Relaxed structures from a DFT study of Al at the coincidence interface of Ru(0001) with Ta-terminated WC-type TaN(0001)

They can include metastable forms and reference structures, such as a clean host or a free molecule. Learned potentials proposed many of the starting structures, and made any amorphous part.

A periodic cell (AlN39Ru95Ta52), relaxed in r2SCAN with the first 42 atoms held:
187
Lattice="10.8172 0 0 -5.4086 9.368 0 -5.4086 3.1227 23.8692" pbc="T T T"
Ru -0.046 1.542 0.071
Ru 8.016 1.461 0.108
Ru 2.66 1.69 0.108
Ru -1.348 3.868 0.1
Ru 1.404 4 0.096
Ru -2.651 6.147 0.096
Ru -0.004 6.244 0.089
Ru 5.537 6.213 0.108
Ru 2.725 6.268 0.1
Ru -4.056 8.632 0.071
Ru -1.39 8.596 0.1
Ru 1.235 8.585 0.096
Ru 4.089 8.559 0.071
Ru 5.303 1.584 0.248
Ru 6.787 3.802 0.248
Ru 4.124 3.978 0.248
N 0.848 2.87 20.222
N -6.237 6.509 20.219
N -3.352 7.193 20.222
N 2.492 8.669 20.222
N -5.413 9.367 20.196
N -2.526 10.082 20.219
N -7.475 11.509 20.219
N 3.747 3.616 20.254
N -4.156 4.309 20.254
N -1.231 5.017 20.259
N 1.672 5.795 20.259
N -0.453 7.92 20.259
N 0.396 10.807 20.254
Ta 5.404 3.121 21.706
Ta -2.441 3.787 21.707
Ta 0.52 4.522 21.709
Ta 3.342 5.363 21.707
Ta -4.619 5.99 21.709
Ta -1.757 6.651 21.709
Ta 1.225 7.559 21.709
Ta -6.657 8.221 21.673
Ta -3.798 8.862 21.673
Ta -0.914 9.583 21.707
Ta -8.734 10.367 21.709
Ta -5.783 11.017 21.673
Ta -2.886 11.743 21.709
Ru -0.007 4.676 2.224
Ru -1.361 7.03 2.229
Ru 1.355 7.026 2.219
Ru -5.412 9.365 2.236
Ru -1.383 2.307 2.252
Ru 1.315 2.349 2.27
Ru 6.749 2.3 2.328
Ru 4.017 2.366 2.323
Ru -2.695 4.661 2.276
Ru 2.711 4.703 2.268
Ru 5.446 4.701 2.32
Ru -4.038 7.048 2.259
Ru 4.097 7.021 2.252
Ru 2.707 9.335 2.26
Ru -2.727 9.408 2.252
Ru -0.028 9.366 2.272
Ru -0.003 6.249 4.335
Ru 8.104 1.534 4.375
Ru -0.01 1.551 4.367
Ru 2.68 1.569 4.386
Ru 5.397 1.558 4.413
Ru -1.356 3.889 4.389
Ru 1.344 3.908 4.352
Ru 4.054 3.912 4.41
Ru 6.76 3.889 4.404
Ru 2.71 6.247 4.366
Ru -2.7 6.251 4.362
Ru 5.42 6.257 4.387
Ru -4.058 8.594 4.373
Ru -1.365 8.589 4.367
Ru 1.347 8.574 4.363
Ru 4.058 8.575 4.376
Ru -1.369 2.322 6.493
Ru 1.325 2.344 6.545
Ru 4.045 2.335 6.547
Ru -2.712 4.69 6.492
Ru -0.014 4.681 6.475
Ru 2.689 4.669 6.53
Ru -4.05 7.037 6.539
Ru -1.354 7.044 6.508
Ru 1.362 7.012 6.508
Ru 4.065 7.015 6.539
Ru -5.413 9.365 6.537
Ru -2.713 9.382 6.533
Ru 0.01 9.364 6.526
Ru 2.704 9.351 6.546
Ru 6.767 2.34 6.556
Ru 5.407 4.683 6.55
Al -1.436 3.845 8.616
Ru 1.289 3.876 8.631
Ru 2.725 6.209 8.626
Ru -2.694 6.3 8.639
Ru -0.013 6.251 8.586
Ru 1.372 8.543 8.628
Ru -1.347 8.631 8.621
Ru -0.026 1.538 8.662
Ru 8.084 1.498 8.689
Ru 2.663 1.585 8.669
Ru 5.413 1.563 8.669
Ru 4.036 3.888 8.662
Ru 6.744 3.899 8.68
Ru 5.437 6.248 8.669
Ru -4.062 8.611 8.656
Ru 4.069 8.561 8.662
Ru -0.243 4.686 10.674
Ru 1.352 6.868 10.685
Ru -1.263 7.131 10.69
Ru 4.082 2.346 10.827
Ru 1.225 2.385 10.828
Ru 6.712 2.379 10.825
Ru 2.648 4.597 10.76
Ru 5.35 4.623 10.811
Ru -2.825 4.806 10.842
Ru 4.09 6.946 10.819
Ru -3.974 7.111 10.812
Ru 2.694 9.208 10.828
Ru -5.427 9.36 10.839
Ru -2.678 9.441 10.818
Ru 0.082 9.374 10.767
Ru -1.452 2.328 10.89
Ta 0.542 4.551 13.044
Ta 2.518 2.368 13.07
Ta 5.405 3.117 13.097
Ta -2.436 3.794 13.079
Ta 3.34 5.365 13.069
Ta -4.618 5.994 13.069
Ta -1.75 6.652 13.091
Ta 1.22 7.568 13.08
Ta -6.659 8.217 13.095
Ta -3.795 8.859 13.092
Ta -0.91 9.577 13.074
Ta 2.095 10.365 13.072
Ta -5.777 11.004 13.091
N 0.849 2.88 14.549
N 3.748 3.615 14.53
N -4.153 4.311 14.532
N -1.224 5.023 14.527
N 1.669 5.801 14.524
N -0.451 7.916 14.53
N 0.399 10.807 14.534
N -2.061 2.142 14.563
N 4.576 6.51 14.561
N -3.354 7.19 14.56
N 2.495 8.674 14.561
N -5.412 9.364 14.581
N -2.525 10.078 14.558
Ta 0.423 4.567 15.944
Ta 2.496 2.408 15.953
Ta 5.406 3.122 15.955
Ta -2.491 3.833 15.954
Ta 3.329 5.294 15.951
Ta -4.577 5.997 15.955
Ta -1.668 6.715 15.954
Ta 1.238 7.452 15.952
Ta -6.663 8.17 15.963
Ta -3.751 8.881 15.962
Ta -0.846 9.606 15.953
Ta 2.072 10.329 15.956
Ta -5.821 11.05 15.96
N 0.837 2.891 17.389
N 3.743 3.609 17.392
N -4.159 4.317 17.392
N -1.244 5.039 17.392
N 1.661 5.771 17.39
N -6.243 6.483 17.39
N -3.329 7.194 17.391
N -0.426 7.923 17.393
N 2.482 8.649 17.392
N -5.411 9.367 17.389
N -2.499 10.09 17.39
N 0.405 10.808 17.393
N -7.493 11.528 17.391
Ta 5.405 3.122 18.832
Ta -2.492 3.835 18.828
Ta 0.421 4.567 18.831
Ta 3.327 5.293 18.828
Ta -4.577 5.997 18.826
Ta -1.668 6.714 18.833
Ta 1.236 7.45 18.833
Ta -6.664 8.169 18.815
Ta -3.749 8.882 18.815
Ta -0.845 9.604 18.829
Ta -8.748 10.328 18.826
Ta -5.823 11.05 18.814
Ta -2.912 11.775 18.825

A periodic cell (AlN39Ru95Ta52), relaxed in r2SCAN with the first 42 atoms held:
187
Lattice="10.8172 0 0 -5.4086 9.368 0 -5.4086 3.1227 23.8692" pbc="T T T"
Ru -0.046 1.542 0.071
Ru 8.016 1.461 0.108
Ru 2.66 1.69 0.108
Ru -1.348 3.868 0.1
Ru 1.404 4 0.096
Ru -2.651 6.147 0.096
Ru -0.004 6.244 0.089
Ru 5.537 6.213 0.108
Ru 2.725 6.268 0.1
Ru -4.056 8.632 0.071
Ru -1.39 8.596 0.1
Ru 1.235 8.585 0.096
Ru 4.089 8.559 0.071
Ru 5.303 1.584 0.248
Ru 6.787 3.802 0.248
Ru 4.124 3.978 0.248
N 0.848 2.87 20.222
N -6.237 6.509 20.219
N -3.352 7.193 20.222
N 2.492 8.669 20.222
N -5.413 9.367 20.196
N -2.526 10.082 20.219
N -7.475 11.509 20.219
N 3.747 3.616 20.254
N -4.156 4.309 20.254
N -1.231 5.017 20.259
N 1.672 5.795 20.259
N -0.453 7.92 20.259
N 0.396 10.807 20.254
Ta 5.404 3.121 21.706
Ta -2.441 3.787 21.707
Ta 0.52 4.522 21.709
Ta 3.342 5.363 21.707
Ta -4.619 5.99 21.709
Ta -1.757 6.651 21.709
Ta 1.225 7.559 21.709
Ta -6.657 8.221 21.673
Ta -3.798 8.862 21.673
Ta -0.914 9.583 21.707
Ta -8.734 10.367 21.709
Ta -5.783 11.017 21.673
Ta -2.886 11.743 21.709
Ru -1.387 2.3 2.248
Ru -0.01 4.673 2.22
Ru -1.366 7.025 2.218
Ru 1.349 7.022 2.221
Ru 4.09 7.018 2.249
Ru -5.419 9.364 2.236
Ru 1.312 2.345 2.262
Ru 6.745 2.294 2.318
Ru 4.012 2.365 2.321
Ru -2.7 4.66 2.268
Ru 2.706 4.7 2.271
Ru 5.439 4.697 2.322
Ru -4.044 7.043 2.259
Ru 2.703 9.332 2.273
Ru -2.732 9.404 2.252
Ru -0.033 9.362 2.266
Ru -0.014 6.233 4.338
Ru 5.383 1.549 4.41
Ru 8.1 1.533 4.38
Ru -0.024 1.551 4.375
Ru 2.672 1.562 4.385
Ru -1.365 3.885 4.358
Ru 1.333 3.899 4.366
Ru 4.042 3.906 4.412
Ru 6.751 3.889 4.406
Ru -2.713 6.24 4.359
Ru 2.699 6.239 4.372
Ru 5.411 6.25 4.38
Ru -4.065 8.59 4.367
Ru -1.376 8.584 4.363
Ru 1.335 8.569 4.359
Ru 4.051 8.57 4.374
Ru -1.38 2.32 6.527
Ru 1.313 2.326 6.546
Ru 6.739 2.332 6.533
Ru -2.73 4.684 6.519
Ru -0.038 4.66 6.501
Ru 2.677 4.671 6.542
Ru 5.386 4.682 6.546
Ru -4.07 7.032 6.536
Ru -1.369 7.03 6.497
Ru 1.348 6.993 6.495
Ru 4.047 6.999 6.524
Ru 2.691 9.343 6.543
Ru -5.422 9.361 6.52
Ru -2.728 9.373 6.538
Ru -0.008 9.357 6.514
Ru 4.034 2.324 6.552
Ru 8.076 1.525 8.625
Ru -1.423 3.874 8.607
Ru 1.285 3.872 8.631
Ru -0.027 6.222 8.565
Ru -2.722 6.274 8.619
Ru 1.357 8.527 8.59
Ru 4.058 8.549 8.632
Ru -1.352 8.615 8.609
Ru -0.058 1.531 8.666
Ru 5.408 1.544 8.671
Ru 2.657 1.563 8.67
Ru 4.028 3.873 8.662
Ru 6.724 3.9 8.657
Ru 2.709 6.214 8.659
Ru 5.41 6.248 8.672
Ru -4.076 8.605 8.653
Ru -1.28 7.092 10.645
Ru -0.17 4.683 10.671
Ru 1.305 6.781 10.745
Al 2.721 9.184 10.743
Ru -1.469 2.317 10.819
Ru 4.087 2.319 10.814
Ru 1.219 2.367 10.829
Ru 6.711 2.378 10.838
Ru 2.66 4.574 10.769
Ru 5.362 4.614 10.818
Ru -2.788 4.738 10.75
Ru -3.984 7.077 10.819
Ru 0.077 9.339 10.767
Ru -2.664 9.413 10.82
Ru 4.082 6.894 10.855
Ru -5.398 9.366 10.858
Ta 2.527 2.378 13.074
Ta 5.413 3.13 13.101
Ta -2.416 3.801 13.071
Ta 0.545 4.546 13.074
Ta 3.343 5.359 13.084
Ta -4.611 5.992 13.074
Ta -1.732 6.652 13.064
Ta 1.275 7.607 13.08
Ta -6.651 8.219 13.101
Ta -3.787 8.863 13.094
Ta -0.886 9.596 13.074
Ta 2.097 10.395 13.104
Ta -5.773 11.027 13.089
N 3.756 3.621 14.538
N -4.144 4.315 14.534
N -1.21 5.03 14.526
N 1.68 5.808 14.532
N -3.342 7.193 14.549
N -0.429 7.926 14.515
N 0.418 10.819 14.541
N -2.051 2.159 14.566
N 0.859 2.878 14.555
N 4.588 6.518 14.564
N 2.509 8.681 14.585
N -5.403 9.373 14.576
N -2.515 10.083 14.56
Ta 0.431 4.574 15.95
Ta -1.658 6.721 15.945
Ta 2.504 2.411 15.956
Ta 5.413 3.127 15.959
Ta -2.482 3.843 15.953
Ta 3.337 5.3 15.958
Ta -4.567 6.002 15.956
Ta 1.247 7.458 15.957
Ta -6.653 8.177 15.968
Ta -3.741 8.886 15.96
Ta -0.838 9.611 15.954
Ta 2.082 10.335 15.964
Ta -5.813 11.056 15.963
N 0.842 2.894 17.391
N 3.749 3.612 17.395
N -4.153 4.321 17.394
N -1.238 5.045 17.391
N 1.666 5.776 17.393
N -6.236 6.487 17.392
N -3.321 7.198 17.389
N -0.421 7.926 17.391
N 2.489 8.654 17.397
N -5.405 9.371 17.389
N -2.494 10.093 17.39
N 0.41 10.811 17.396
N -7.487 11.534 17.393
Ta 5.408 3.123 18.834
Ta -2.489 3.838 18.829
Ta 0.424 4.57 18.833
Ta 3.33 5.295 18.83
Ta -4.573 5.999 18.826
Ta -1.665 6.717 18.831
Ta 1.239 7.452 18.834
Ta -6.66 8.171 18.817
Ta -3.746 8.884 18.814
Ta -0.843 9.606 18.829
Ta -8.745 10.33 18.829
Ta -5.821 11.052 18.815
Ta -2.91 11.777 18.827

A periodic cell (AlN39Ru95Ta52), relaxed in r2SCAN with the first 42 atoms held:
187
Lattice="10.8172 0 0 -5.4086 9.368 0 -5.4086 3.1227 23.8692" pbc="T T T"
Ru -0.046 1.542 0.071
Ru 8.016 1.461 0.108
Ru 2.66 1.69 0.108
Ru -1.348 3.868 0.1
Ru 1.404 4 0.096
Ru -2.651 6.147 0.096
Ru -0.004 6.244 0.089
Ru 5.537 6.213 0.108
Ru 2.725 6.268 0.1
Ru -4.056 8.632 0.071
Ru -1.39 8.596 0.1
Ru 1.235 8.585 0.096
Ru 4.089 8.559 0.071
Ru 5.303 1.584 0.248
Ru 6.787 3.802 0.248
Ru 4.124 3.978 0.248
N 0.848 2.87 20.222
N -6.237 6.509 20.219
N -3.352 7.193 20.222
N 2.492 8.669 20.222
N -5.413 9.367 20.196
N -2.526 10.082 20.219
N -7.475 11.509 20.219
N 3.747 3.616 20.254
N -4.156 4.309 20.254
N -1.231 5.017 20.259
N 1.672 5.795 20.259
N -0.453 7.92 20.259
N 0.396 10.807 20.254
Ta 5.404 3.121 21.706
Ta -2.441 3.787 21.707
Ta 0.52 4.522 21.709
Ta 3.342 5.363 21.707
Ta -4.619 5.99 21.709
Ta -1.757 6.651 21.709
Ta 1.225 7.559 21.709
Ta -6.657 8.221 21.673
Ta -3.798 8.862 21.673
Ta -0.914 9.583 21.707
Ta -8.734 10.367 21.709
Ta -5.783 11.017 21.673
Ta -2.886 11.743 21.709
Ru -1.382 2.306 2.248
Ru -0.006 4.679 2.219
Ru -1.36 7.03 2.221
Ru 1.353 7.027 2.218
Ru -5.412 9.367 2.234
Ru 6.75 2.298 2.322
Ru 1.319 2.351 2.26
Ru 4.018 2.37 2.323
Ru -2.695 4.664 2.268
Ru 2.71 4.704 2.268
Ru 5.445 4.701 2.32
Ru -4.039 7.049 2.26
Ru 4.096 7.022 2.261
Ru 2.708 9.337 2.261
Ru -2.727 9.408 2.252
Ru -0.027 9.367 2.271
Ru -0.005 6.246 4.343
Ru 8.111 1.543 4.38
Ru -0.012 1.562 4.365
Ru 2.684 1.57 4.384
Ru 5.394 1.557 4.41
Ru -1.356 3.895 4.361
Ru 1.341 3.908 4.36
Ru 4.057 3.915 4.415
Ru 6.767 3.894 4.405
Ru -2.697 6.25 4.359
Ru 2.708 6.25 4.364
Ru 5.423 6.259 4.381
Ru -4.054 8.6 4.378
Ru -1.363 8.592 4.37
Ru 1.346 8.578 4.365
Ru 4.06 8.582 4.371
Ru -1.368 2.335 6.532
Ru 1.333 2.342 6.534
Ru 6.763 2.34 6.546
Ru -2.712 4.7 6.523
Ru -0.019 4.679 6.504
Ru 2.694 4.67 6.515
Ru 5.407 4.686 6.53
Ru -4.043 7.047 6.526
Ru -1.352 7.045 6.51
Ru 1.362 7.022 6.499
Ru 4.066 7.021 6.537
Ru -5.402 9.375 6.517
Ru -2.709 9.385 6.544
Ru 0.015 9.366 6.535
Ru 2.704 9.359 6.529
Ru 4.05 2.345 6.555
Ru -0.027 1.552 8.65
Ru -1.399 3.898 8.62
Ru 1.309 3.89 8.617
Ru 0.003 6.249 8.578
Ru 2.727 6.203 8.599
Ru -2.701 6.293 8.629
Ru 5.444 6.262 8.621
Ru -1.335 8.629 8.627
Ru 1.395 8.554 8.638
Ru 4.088 8.58 8.611
Ru 8.107 1.53 8.658
Ru 2.677 1.586 8.667
Ru 5.419 1.559 8.665
Ru 4.054 3.907 8.68
Ru 6.751 3.916 8.66
Ru -4.06 8.616 8.668
Ru -0.113 4.72 10.672
Ru 1.386 6.891 10.697
Al 4.131 6.905 10.725
Ru -1.253 7.111 10.68
Ru -1.435 2.339 10.803
Ru 1.227 2.39 10.817
Ru 4.108 2.354 10.821
Ru 6.735 2.362 10.823
Ru 2.639 4.548 10.795
Ru 5.428 4.615 10.839
Ru -2.762 4.768 10.761
Ru 2.734 9.251 10.839
Ru -5.391 9.388 10.844
Ru -2.662 9.449 10.817
Ru 0.108 9.359 10.771
Ru -3.926 7.118 10.872
Ta 2.516 2.361 13.074
Ta 5.389 3.125 13.101
Ta -2.437 3.79 13.069
Ta 0.52 4.533 13.079
Ta 3.342 5.384 13.074
Ta -4.627 5.977 13.081
Ta -1.759 6.637 13.084
Ta 1.213 7.565 13.082
Ta -6.661 8.222 13.105
Ta -3.797 8.854 13.098
Ta -0.918 9.576 13.074
Ta 2.08 10.369 13.072
Ta -5.777 11.022 13.088
N 3.741 3.616 14.532
N -4.159 4.305 14.536
N -1.228 5.017 14.532
N 1.664 5.798 14.529
N -0.455 7.911 14.532
N 0.394 10.804 14.534
N -2.064 2.142 14.558
N 0.85 2.866 14.556
N 4.58 6.507 14.577
N -3.352 7.186 14.565
N 2.495 8.672 14.555
N -5.416 9.363 14.572
N -2.527 10.072 14.563
Ta 2.495 2.405 15.955
Ta 5.402 3.119 15.957
Ta -2.493 3.83 15.953
Ta 0.42 4.565 15.951
Ta 3.326 5.293 15.956
Ta -4.578 5.995 15.961
Ta -1.671 6.713 15.955
Ta 1.235 7.45 15.955
Ta -6.665 8.167 15.963
Ta -3.752 8.879 15.964
Ta -0.848 9.603 15.954
Ta 2.069 10.328 15.954
Ta -5.824 11.047 15.96
N 0.835 2.888 17.39
N 3.741 3.608 17.393
N -4.16 4.315 17.394
N -1.246 5.037 17.393
N 1.659 5.77 17.393
N -6.244 6.483 17.394
N -3.329 7.193 17.393
N -0.428 7.921 17.394
N 2.481 8.648 17.391
N -5.414 9.365 17.389
N -2.501 10.088 17.391
N 0.404 10.806 17.393
N -7.495 11.527 17.389
Ta 5.404 3.12 18.833
Ta -2.493 3.834 18.829
Ta 0.42 4.566 18.833
Ta 3.326 5.292 18.83
Ta -4.577 5.996 18.828
Ta -1.669 6.714 18.834
Ta 1.235 7.45 18.834
Ta -6.665 8.168 18.816
Ta -3.75 8.881 18.815
Ta -0.846 9.603 18.829
Ta -8.749 10.327 18.826
Ta -5.825 11.049 18.814
Ta -2.913 11.775 18.826

A periodic cell (AlN39Ru95Ta52), relaxed in r2SCAN with the first 42 atoms held:
187
Lattice="10.8172 0 0 -5.4086 9.368 0 -5.4086 3.1227 23.8692" pbc="T T T"
Ru -0.046 1.542 0.071
Ru 8.016 1.461 0.108
Ru 2.66 1.69 0.108
Ru -1.348 3.868 0.1
Ru 1.404 4 0.096
Ru -2.651 6.147 0.096
Ru -0.004 6.244 0.089
Ru 5.537 6.213 0.108
Ru 2.725 6.268 0.1
Ru -4.056 8.632 0.071
Ru -1.39 8.596 0.1
Ru 1.235 8.585 0.096
Ru 4.089 8.559 0.071
Ru 5.303 1.584 0.248
Ru 6.787 3.802 0.248
Ru 4.124 3.978 0.248
N 0.848 2.87 20.222
N -6.237 6.509 20.219
N -3.352 7.193 20.222
N 2.492 8.669 20.222
N -5.413 9.367 20.196
N -2.526 10.082 20.219
N -7.475 11.509 20.219
N 3.747 3.616 20.254
N -4.156 4.309 20.254
N -1.231 5.017 20.259
N 1.672 5.795 20.259
N -0.453 7.92 20.259
N 0.396 10.807 20.254
Ta 5.404 3.121 21.706
Ta -2.441 3.787 21.707
Ta 0.52 4.522 21.709
Ta 3.342 5.363 21.707
Ta -4.619 5.99 21.709
Ta -1.757 6.651 21.709
Ta 1.225 7.559 21.709
Ta -6.657 8.221 21.673
Ta -3.798 8.862 21.673
Ta -0.914 9.583 21.707
Ta -8.734 10.367 21.709
Ta -5.783 11.017 21.673
Ta -2.886 11.743 21.709
Ru -1.381 2.303 2.247
Ru -0.006 4.679 2.225
Ru -1.356 7.028 2.226
Ru 1.354 7.022 2.225
Ru 4.099 7.02 2.248
Ru -5.412 9.366 2.239
Ru -2.726 9.406 2.247
Ru 1.318 2.348 2.26
Ru 6.751 2.297 2.322
Ru 4.02 2.368 2.322
Ru -2.695 4.663 2.278
Ru 2.712 4.701 2.277
Ru 5.447 4.697 2.323
Ru -4.037 7.046 2.26
Ru 2.71 9.335 2.26
Ru -0.025 9.365 2.277
Ru 8.114 1.538 4.383
Ru -0.013 1.554 4.373
Ru 2.683 1.566 4.382
Ru 5.396 1.553 4.412
Ru -1.36 3.883 4.357
Ru 1.349 3.902 4.358
Ru 4.056 3.912 4.413
Ru 6.769 3.892 4.414
Ru -2.703 6.242 4.358
Ru -0.002 6.241 4.367
Ru 2.72 6.244 4.357
Ru 5.423 6.255 4.383
Ru -4.056 8.597 4.373
Ru -1.364 8.597 4.357
Ru 1.349 8.581 4.358
Ru 4.064 8.576 4.373
Ru -1.367 2.328 6.533
Ru 1.339 2.339 6.544
Ru 4.048 2.335 6.548
Ru 6.767 2.332 6.547
Ru -2.702 4.69 6.534
Ru -0.012 4.663 6.465
Ru 2.695 4.678 6.534
Ru 5.41 4.69 6.547
Ru -4.049 7.033 6.543
Ru -1.36 7.041 6.465
Ru 1.372 7.021 6.465
Ru 4.072 7.015 6.533
Ru -5.41 9.365 6.54
Ru -2.706 9.381 6.534
Ru 0.007 9.358 6.534
Ru 2.708 9.353 6.544
Al 0.002 6.241 8.497
Ru -1.405 3.864 8.649
Ru 1.33 3.891 8.632
Ru -2.7 6.264 8.631
Ru 1.37 8.567 8.633
Ru 8.111 1.524 8.666
Ru -0.027 1.55 8.664
Ru 2.676 1.574 8.666
Ru 5.42 1.552 8.665
Ru 4.047 3.891 8.665
Ru 6.758 3.912 8.665
Ru 2.762 6.214 8.651
Ru 5.439 6.256 8.665
Ru -4.049 8.61 8.664
Ru -1.356 8.646 8.651
Ru 4.076 8.564 8.664
Ru -0.12 4.782 10.659
Ru 1.327 6.864 10.663
Ru -1.2 7.071 10.66
Ru -1.438 2.323 10.825
Ru 4.099 2.344 10.819
Ru 1.259 2.379 10.82
Ru 6.733 2.371 10.819
Ru 2.674 4.593 10.785
Ru 5.393 4.639 10.819
Ru -2.762 4.75 10.785
Ru 4.116 6.956 10.826
Ru -3.973 7.082 10.819
Ru 2.716 9.262 10.821
Ru -5.409 9.364 10.846
Ru -2.674 9.445 10.826
Ru 0.09 9.378 10.788
Ta 2.52 2.367 13.076
Ta 5.404 3.122 13.095
Ta -2.44 3.796 13.082
Ta 0.522 4.503 13.06
Ta 3.333 5.359 13.081
Ta -4.625 5.998 13.075
Ta -1.777 6.66 13.06
Ta 1.24 7.571 13.061
Ta -6.657 8.222 13.094
Ta -3.801 8.862 13.094
Ta -0.905 9.579 13.083
Ta 2.092 10.368 13.076
Ta -5.782 11.015 13.095
N 3.746 3.614 14.533
N -4.157 4.312 14.533
N -1.229 5.026 14.518
N 1.663 5.793 14.519
N -0.447 7.914 14.519
N 0.398 10.807 14.533
N -2.062 2.144 14.563
N 0.849 2.867 14.558
N 4.575 6.512 14.564
N -3.356 7.194 14.558
N 2.494 8.671 14.559
N -5.413 9.367 14.582
N -2.526 10.076 14.563
Ta 0.419 4.569 15.945
Ta -1.667 6.715 15.946
Ta 1.235 7.448 15.946
Ta 2.495 2.406 15.957
Ta 5.404 3.121 15.956
Ta -2.493 3.835 15.953
Ta 3.327 5.293 15.954
Ta -4.578 5.999 15.957
Ta -6.665 8.169 15.963
Ta -3.751 8.882 15.963
Ta -0.847 9.604 15.954
Ta 2.07 10.328 15.957
Ta -5.824 11.049 15.963
N 0.835 2.891 17.39
N 3.743 3.609 17.393
N -4.16 4.317 17.393
N -1.245 5.04 17.39
N 1.659 5.772 17.39
N -6.244 6.483 17.392
N -3.328 7.194 17.39
N -0.427 7.921 17.39
N 2.481 8.648 17.39
N -5.413 9.367 17.39
N -2.5 10.089 17.392
N 0.404 10.807 17.393
N -7.495 11.528 17.391
Ta 5.404 3.121 18.833
Ta -2.493 3.835 18.828
Ta 0.42 4.567 18.831
Ta 3.326 5.293 18.828
Ta -4.577 5.997 18.826
Ta -1.668 6.714 18.831
Ta 1.235 7.45 18.831
Ta -6.665 8.169 18.815
Ta -3.75 8.881 18.815
Ta -0.846 9.604 18.828
Ta -8.748 10.327 18.826
Ta -5.824 11.05 18.815
Ta -2.913 11.775 18.826
